Relaxed structures: Im-3m Mo(111) on P-3c1 Mg4Nb2O9(0001)

4 cells of Mo(111) on 3 of Mg4Nb2O9(0001), with [01-1] along [1-100]; the film is strained by −0.1% and −0.1% in the plane and +0.1% along its normal. The learned potential PET-MAD placed the film on the substrate, for up to three pairs of terminations. DFT then relaxed up to 6 Å on each side of the interface, with the rest of the substrate held and the rest of the film rigid, and the same atoms of each slab alone.

The interface (Mg36Mo52Nb18O81), relaxed in r2SCAN+rVV10:
187
Lattice="0 8.899 0 -7.7067 -4.4495 0 0 0 44.8" pbc="T T F"
Mg -5.14 2.964 6.637
Mg -0.002 2.964 6.637
Mg -2.571 7.414 6.637
O -5.865 -1.524 6.987
O -3.459 0.128 6.986
O -6.092 1.386 6.983
O -0.954 1.386 6.983
O -3.296 2.925 6.987
O -6.028 4.578 6.986
O -0.89 4.578 6.986
O -3.523 5.835 6.983
O -0.728 7.375 6.987
Nb -5.139 -0.003 7.8
Nb -2.571 4.447 7.8
Nb -0.002 8.896 7.8
Mg -2.57 1.481 8.372
Mg -5.139 5.93 8.372
Mg -0.001 5.93 8.372
O -6.963 -3.145 9.299
O -4.383 -1.299 9.302
O -6.643 -0.008 9.3
O -1.505 -0.008 9.3
O -4.394 1.305 9.299
O -6.952 3.15 9.302
O -1.814 3.15 9.302
O -4.074 4.442 9.3
O -1.825 5.754 9.299
Mg -2.57 -1.484 10.165
Mg -5.139 2.966 10.165
Mg -0.001 2.966 10.165
Nb -5.138 0 10.808
Nb 0 0 10.808
Nb -2.569 4.449 10.808
O -6.107 -1.422 11.62
O -3.422 -0.128 11.62
O -5.885 1.55 11.62
O -0.747 1.55 11.62
O -3.538 3.028 11.62
O -5.991 4.321 11.62
O -0.853 4.321 11.62
O -3.316 5.999 11.62
O -0.969 7.477 11.62
Mg -5.138 -2.966 12.569
Mg -2.569 1.483 12.569
Mg 0 5.933 12.569
Mg -2.569 -1.483 13.025
Mg -5.138 2.966 13.025
Mg 0 2.966 13.025
O -6.738 -3.028 13.973
O -4.391 -1.55 13.973
O -6.853 0.128 13.973
O -1.716 0.128 13.973
O -4.169 1.422 13.973
O -6.96 2.9 13.973
O -1.822 2.9 13.973
O -4.285 4.578 13.973
O -1.6 5.871 13.973
Nb -5.138 0 14.773
Nb 0 0 14.773
Nb -2.569 4.449 14.773
Mg -5.138 -2.966 15.464
Mg -2.569 1.483 15.464
Mg 0 5.933 15.464
O -5.883 -1.291 16.282
O -3.647 0 16.282
O -5.883 1.291 16.282
O -0.746 1.291 16.282
O -3.314 3.158 16.282
O -6.216 4.449 16.282
O -1.078 4.449 16.282
O -3.314 5.741 16.282
O -0.746 7.608 16.282
Mg -2.569 -1.483 17.099
Mg -5.138 2.966 17.099
Mg 0 2.966 17.099
Nb -5.138 0 17.79
Nb 0 0 17.79
Nb -2.569 4.449 17.79
O -6.96 -2.9 18.59
O -4.169 -1.422 18.59
O -6.853 -0.128 18.59
O -1.716 -0.128 18.59
O -4.391 1.55 18.59
O -6.738 3.028 18.59
O -1.6 3.028 18.59
O -4.285 4.321 18.59
O -1.822 5.999 18.59
Mg -5.138 -2.966 19.538
Mg -2.569 1.483 19.538
Mg 0 5.933 19.538
Mg -2.569 -1.483 19.994
Mg -5.138 2.966 19.994
Mg 0 2.966 19.994
O -5.885 -1.55 20.943
O -3.422 0.128 20.943
O -6.107 1.422 20.943
O -0.969 1.422 20.943
O -3.316 2.9 20.943
O -5.991 4.578 20.943
O -0.853 4.578 20.943
O -3.538 5.871 20.943
O -0.747 7.349 20.943
Nb -2.544 4.454 21.726
Nb -5.161 0.012 21.776
Nb -7.702 4.435 21.752
Mg -5.119 -2.947 22.436
Mg -2.566 1.466 22.386
Mg -0.023 5.936 22.429
O -6.592 0.02 23.234
O -1.862 3.134 23.209
O -6.99 3.166 23.217
O -1.889 5.743 23.204
O -6.925 -3.137 23.275
O -1.498 0.025 23.258
O -4.341 1.317 23.265
O -4.134 4.401 23.326
O -4.345 -1.29 23.358
Mg -7.679 -1.436 24.024
Mg -5.274 2.93 24.098
Mg -2.5 7.374 24.213
Nb -2.692 4.338 24.702
Nb -4.898 0.068 24.833
Nb -0.074 0.105 24.771
O -0.848 4.344 25.266
O -0.913 7.491 25.445
O -5.791 1.586 25.477
O -0.725 1.629 25.563
O -6.046 4.275 25.652
O -3.218 5.914 25.701
O -5.945 -1.292 25.791
O -3.332 0.013 25.791
Mg -7.656 1.443 25.916
O -3.197 3.097 25.998
Mg -5.095 5.844 26.444
Mg -1.146 3.141 26.771
Mo -2.609 0.997 27.657
Mo -6.289 3.398 27.699
Mo -2.442 5.791 27.787
Mo -6.275 -0.936 27.852
Mo -3.761 3.404 28.475
Mo -7.574 -3.245 28.615
Mo -3.736 -1.02 28.674
Mo -7.594 1.216 28.671
Mo -5.042 1.213 29.443
Mo -5.033 5.613 29.43
Mo -1.146 7.872 29.426
Mo -1.209 3.409 29.474
Mo -2.459 1.226 30.335
Mo -6.279 3.431 30.343
Mo -6.311 -1.007 30.415
Mo -2.455 5.635 30.357
Mo -7.589 -3.242 31.233
Mo -3.745 3.428 31.244
Mo -3.728 -1.011 31.272
Mo -7.59 1.226 31.309
Mo -5.018 5.656 32.149
Mo -5.012 1.22 32.166
Mo -1.173 3.433 32.164
Mo -1.16 7.892 32.151
Mo -6.295 -0.998 33.062
Mo -2.441 1.227 33.062
Mo -6.295 3.452 33.062
Mo -2.441 5.676 33.062
Mo -7.578 -3.223 34.016
Mo -3.725 -0.998 34.016
Mo -7.578 1.227 34.016
Mo -3.725 3.451 34.016
Mo -5.009 1.227 34.908
Mo -1.156 3.452 34.908
Mo -5.009 5.676 34.908
Mo -1.156 7.901 34.908
Mo -6.292 -0.998 35.807
Mo -2.438 1.227 35.807
Mo -6.292 3.452 35.807
Mo -2.438 5.676 35.807
Mo -7.577 -3.223 36.801
Mo -3.724 -0.998 36.801
Mo -7.577 1.227 36.801
Mo -3.724 3.452 36.801
Mo -5.005 1.226 37.527
Mo -1.152 3.45 37.527
Mo -5.005 5.675 37.527
Mo -1.152 7.9 37.527
Mo -6.287 -0.996 38.247
Mo -2.434 1.229 38.247
Mo -6.287 3.453 38.247
Mo -2.434 5.678 38.247

The strained slab of Im-3m Mo(111) alone (Mo52), relaxed in r2SCAN+rVV10:
52
Lattice="0 8.899 0 -7.7067 -4.4495 0 0 0 24" pbc="T T F"
Mo -6.278 -1.044 6.811
Mo -2.425 1.18 6.811
Mo -6.278 3.405 6.811
Mo -2.425 5.63 6.811
Mo -7.551 -3.25 7.541
Mo -3.698 -1.025 7.541
Mo -7.551 1.2 7.541
Mo -3.698 3.424 7.541
Mo -4.992 1.182 8.267
Mo -1.139 3.407 8.267
Mo -4.992 5.632 8.267
Mo -1.139 7.857 8.267
Mo -6.266 -1.024 9.267
Mo -2.413 1.201 9.267
Mo -6.266 3.426 9.267
Mo -2.413 5.65 9.267
Mo -7.547 -3.242 10.152
Mo -3.693 -1.017 10.152
Mo -7.547 1.208 10.152
Mo -3.693 3.433 10.152
Mo -4.978 1.207 11.078
Mo -1.125 3.431 11.078
Mo -4.978 5.656 11.078
Mo -1.125 7.881 11.078
Mo -6.258 -1.008 11.989
Mo -2.404 1.217 11.989
Mo -6.258 3.442 11.989
Mo -2.404 5.667 11.989
Mo -7.541 -3.233 12.943
Mo -3.687 -1.008 12.943
Mo -7.541 1.217 12.943
Mo -3.687 3.441 12.943
Mo -4.972 1.217 13.835
Mo -1.119 3.442 13.835
Mo -4.972 5.667 13.835
Mo -1.119 7.891 13.835
Mo -6.255 -1.008 14.733
Mo -2.401 1.217 14.733
Mo -6.255 3.442 14.733
Mo -2.401 5.667 14.733
Mo -7.54 -3.232 15.727
Mo -3.686 -1.008 15.727
Mo -7.54 1.217 15.727
Mo -3.686 3.442 15.727
Mo -4.968 1.216 16.453
Mo -1.115 3.441 16.453
Mo -4.968 5.665 16.453
Mo -1.115 7.89 16.453
Mo -6.25 -1.006 17.174
Mo -2.397 1.219 17.174
Mo -6.25 3.444 17.174
Mo -2.397 5.668 17.174
